Relaxed crystal structures

Mg2Ga2SeS4 (P3m1), relaxed in r2SCAN+rVV10:
{"group": "P3m1", "cell": {"a": 3.734, "c": 15.375}, "sites": [["S", "1a", 0, 0, 0], ["Mg", "1b", "1/3", "2/3", 0.098], ["S", "1c", "2/3", "1/3", 0.184], ["Ga", "1c", "2/3", "1/3", 0.3258], ["Se", "1b", "1/3", "2/3", 0.3998], ["Mg", "1c", "2/3", "1/3", 0.9025], ["S", "1b", "1/3", "2/3", 0.8161], ["Ga", "1b", "1/3", "2/3", 0.6743], ["S", "1c", "2/3", "1/3", 0.611]]}
